Relaxed point defects in MgCdZn2Te4 (I-42m)

Each is one defect in a periodic cell, named by the atoms that it adds and removes. Nearby atoms may have rearranged, and its site needn't be the most stable one. Unless it was free, the lattice is the bulk crystal's, which may come from another functional.

Sb in place of one Te atom (Cd6Mg6SbTe23Zn12, charge +3), relaxed in HSE06:
48
Lattice="3.1431 -9.4292 -6.3707 3.1431 9.4292 -6.3707 9.4292 -3.1431 6.3707" pbc="T T T"
Zn 6.264 -3.294 -9.496
Zn 5.703 3.595 -9.18
Zn 9.364 -0.322 -9.102
Te 4.649 1.539 -8.067
Te 4.726 -4.816 -7.94
Te 7.729 -1.799 -7.863
Cd 6.551 -6.393 -6.475
Mg 3.176 -3.115 -6.389
Mg 3.15 3.147 -6.386
Cd 6.267 0.047 -6.29
Cd 12.424 -0.002 -6.342
Cd 6.36 6.246 -6.29
Mg 9.407 -3.251 -6.234
Sb 5.738 -8.898 -5.272
Te 7.976 1.612 -4.751
Te 4.615 -1.535 -4.655
Te 4.701 4.717 -4.704
Te 7.799 -4.763 -4.6
Te 10.926 -1.603 -4.641
Te 14.117 -4.753 -4.508
Zn 11.944 2.894 -3.57
Zn 6.493 3.277 -3.377
Zn 6.226 -3.076 -3.259
Zn 9.412 -6.325 -3.214
Zn 12.446 -3.149 -3.163
Zn 9.361 -0.027 -3.186
Zn 3.33 0.285 -3.225
Zn 9.522 6.288 -2.964
Te 5.055 1.696 -1.887
Te 7.743 -7.866 -1.756
Te 4.644 -4.679 -1.788
Te 11.001 -10.864 -1.689
Te 10.986 -4.805 -1.694
Te 7.841 -1.622 -1.738
Te 7.844 4.807 -1.681
Te 10.914 1.538 -1.648
Te 1.905 -0.949 -1.214
Mg 6.474 0.122 -0.151
Mg 12.039 6.002 -0.188
Mg 6.206 -6.246 -0.127
Cd 9.511 -3.115 -0.039
Cd 9.383 3.191 0.06
Te 10.842 -7.681 1.641
Te 7.668 -4.555 1.58
Te 4.773 -1.31 1.588
Te 11.032 -1.516 1.686
Te 7.863 1.55 1.733
Zn 9.521 0.053 3.16

Sb in place of one Te atom (Cd6Mg6SbTe23Zn12, charge +2, atomic moments summing to 0.5 μB), relaxed in HSE06:
48
Lattice="3.1431 -9.4292 -6.3707 3.1431 9.4292 -6.3707 9.4292 -3.1431 6.3707" pbc="T T T"
Zn 6.341 -3.172 -9.516
Zn 9.511 -0.266 -9.525
Zn 5.802 3.518 -9.172
Te 4.646 1.514 -8.057
Te 4.684 -4.638 -8.047
Te 7.874 -1.641 -8.015
Cd 6.336 -6.241 -6.506
Mg 3.149 -3.049 -6.38
Cd 12.401 -0.021 -6.43
Mg 9.396 -3.21 -6.331
Cd 6.312 -0.002 -6.33
Mg 3.151 3.102 -6.341
Cd 6.408 6.244 -6.201
Sb 5.256 -8.538 -5.308
Te 7.794 -4.723 -4.659
Te 10.914 -1.6 -4.671
Te 7.928 1.601 -4.708
Te 4.698 4.686 -4.675
Te 14.091 -4.762 -4.553
Te 4.63 -1.517 -4.63
Zn 12.1 2.74 -3.567
Zn 6.455 3.253 -3.272
Zn 9.369 -6.31 -3.215
Zn 12.447 -3.153 -3.197
Zn 6.246 -3.093 -3.248
Zn 9.348 -0.048 -3.183
Zn 3.322 0.285 -3.166
Zn 9.532 6.269 -3.075
Te 7.722 -7.85 -1.788
Te 11.017 -10.898 -1.704
Te 10.955 -4.765 -1.71
Te 4.671 -4.686 -1.747
Te 7.807 -1.601 -1.698
Te 4.975 1.712 -1.736
Te 7.895 4.784 -1.666
Te 10.947 1.473 -1.642
Te 1.983 -0.936 -1.089
Mg 6.231 -6.277 -0.077
Mg 12.1 6.135 -0.087
Cd 9.466 -3.129 -0.004
Mg 6.338 0.015 -0.024
Cd 9.373 3.129 0.036
Te 10.951 -7.821 1.597
Te 7.792 -4.711 1.647
Te 4.944 -1.62 1.737
Te 11.007 -1.531 1.734
Te 7.817 1.542 1.726
Zn 9.481 0.08 3.182

Sb in place of one Te atom (Cd6Mg6SbTe23Zn12, charge +1, atomic moments summing to 1.1 μB), loosely relaxed in HSE06:
48
Lattice="3.1431 -9.4292 -6.3707 3.1431 9.4292 -6.3707 9.4292 -3.1431 6.3707" pbc="T T T"
Zn 6.323 -3.125 -9.573
Zn 9.474 -0.013 -9.366
Zn 6.219 3.213 -9.4
Te 4.67 -4.666 -8.141
Te 4.676 1.561 -8.054
Te 7.878 -1.622 -8.015
Cd 6.211 -6.326 -6.515
Mg 3.14 3.164 -6.362
Mg 9.398 -3.218 -6.339
Cd 6.288 -0.006 -6.346
Cd 12.561 -0.049 -6.327
Mg 9.444 3.143 -6.335
Cd 6.275 6.313 -6.333
Te 7.789 -4.799 -4.686
Te 14.262 -4.603 -4.693
Te 4.686 -1.628 -4.704
Te 10.941 -1.625 -4.668
Te 7.881 1.591 -4.668
Te 4.711 4.692 -4.669
Sb 4.756 -7.854 -4.55
Zn 9.444 -6.316 -3.225
Zn 6.278 -3.154 -3.214
Zn 12.562 -3.154 -3.211
Zn 3.163 -0.019 -3.244
Zn 9.415 -0.005 -3.184
Zn 6.311 3.148 -3.183
Zn 12.559 3.146 -3.184
Te 11.003 -10.966 -1.743
Te 4.752 -4.722 -1.665
Te 11.01 -4.747 -1.731
Te 1.592 -1.567 -1.735
Te 7.821 -1.571 -1.715
Te 4.738 1.528 -1.737
Te 11.027 1.553 -1.709
Te 7.847 4.749 -1.697
Te 7.889 -7.814 -1.646
Mg 12.555 -6.302 -0.033
Cd 9.434 -3.144 -0.023
Mg 6.299 0.013 -0.021
Cd 9.495 3.204 -0.01
Te 7.869 1.585 1.638
Te 11.038 -7.865 1.701
Te 7.841 -4.709 1.704
Te 11.027 -1.562 1.674
Te 4.708 -1.487 1.708
Zn 9.428 0.011 3.111
Zn 6.274 -3.125 3.193
Mg 9.446 -3.107 6.214

Sb in place of one Te atom (Cd6Mg6SbTe23Zn12, atomic moments summing to 0.5 μB), relaxed in HSE06:
48
Lattice="3.1431 -9.4292 -6.3707 3.1431 9.4292 -6.3707 9.4292 -3.1431 6.3707" pbc="T T T"
Zn 6.252 3.126 -9.555
Zn 6.314 -3.115 -9.547
Zn 9.406 0.008 -9.547
Te 4.673 -4.67 -8.116
Te 7.894 -1.611 -8.034
Te 4.66 1.599 -8.037
Cd 6.177 -6.393 -6.475
Cd 6.281 -0.003 -6.373
Mg 9.389 -3.205 -6.345
Cd 12.554 -0.003 -6.33
Te 7.786 -4.79 -4.695
Te 14.243 -4.6 -4.671
Te 4.687 -1.623 -4.701
Te 10.946 -1.624 -4.665
Te 7.883 1.593 -4.682
Te 4.697 4.704 -4.662
Sb 4.712 -7.841 -4.542
Zn 9.406 -6.307 -3.203
Zn 6.26 -3.177 -3.202
Zn 12.568 -3.126 -3.169
Zn 3.158 -0.022 -3.226
Zn 9.412 -0.003 -3.187
Zn 6.305 3.146 -3.196
Zn 12.535 3.154 -3.194
Te 10.999 -10.978 -1.717
Te 7.847 -7.846 -1.686
Te 11.006 -4.752 -1.726
Te 4.708 -4.734 -1.691
Te 1.566 -1.557 -1.724
Te 7.82 -1.575 -1.724
Te 4.748 1.531 -1.743
Te 11.01 1.555 -1.698
Te 7.839 4.746 -1.696
Mg 6.285 -6.281 -0.015
Mg 12.541 -6.31 -0.011
Cd 3.154 -3.12 0.023
Cd 9.43 -3.148 -0.011
Mg 6.29 -0.004 -0.02
Mg 12.555 0.016 0.021
Cd 9.469 3.198 0.008
Te 10.993 -7.824 1.72
Te 7.819 -4.723 1.696
Te 11.009 -1.553 1.702
Te 4.748 -1.527 1.712
Te 7.843 1.579 1.661
Zn 6.275 -3.128 3.179
Zn 9.409 0.023 3.154
Mg 9.462 -3.091 6.255

Sb in place of one Te atom (Cd6Mg6SbTe23Zn12, charge -1), relaxed in HSE06:
48
Lattice="3.1431 -9.4292 -6.3707 3.1431 9.4292 -6.3707 9.4292 -3.1431 6.3707" pbc="T T T"
Zn 6.28 -3.121 -9.547
Te 4.718 -4.688 -8.071
Te 7.892 -1.602 -8.064
Te 4.689 1.61 -8.056
Mg 3.155 -9.414 -6.367
Mg 3.155 -3.162 -6.37
Mg 9.437 -3.139 -6.373
Cd 6.284 -0.01 -6.39
Mg 3.14 3.143 -6.366
Cd 6.219 -6.355 -6.286
Sb 4.664 -7.912 -4.703
Te 7.899 -4.68 -4.681
Te 14.147 -4.702 -4.682
Te 4.702 -1.599 -4.667
Te 10.998 -1.591 -4.675
Te 7.893 1.594 -4.694
Te 4.691 4.707 -4.678
Zn 6.207 -9.353 -3.258
Zn 3.234 -6.366 -3.254
Zn 9.411 -6.271 -3.172
Zn 6.303 -3.159 -3.183
Zn 12.593 -3.136 -3.17
Zn 3.161 0.003 -3.171
Zn 9.437 -0.001 -3.199
Zn 6.289 3.136 -3.209
Te 11.01 -11.03 -1.719
Te 7.848 -7.849 -1.7
Te 4.732 -4.721 -1.697
Te 11.034 -4.737 -1.693
Te 1.541 -1.556 -1.721
Te 7.842 -1.539 -1.7
Te 4.745 1.576 -1.71
Te 11.019 1.554 -1.704
Te 7.837 4.732 -1.713
Cd 9.459 -9.408 0.003
Mg 6.297 -6.281 -0.035
Cd 3.156 -3.117 -0.001
Cd 9.437 -3.138 0.002
Mg 6.265 0.003 -0.008
Cd 9.411 3.133 0.007
Te 11.043 -7.838 1.719
Te 7.837 -4.742 1.691
Te 4.737 -1.538 1.714
Te 11.02 -1.543 1.714
Te 7.817 1.546 1.707
Zn 9.443 -6.294 3.163
Zn 6.281 -3.137 3.162
Zn 9.429 0.021 3.21
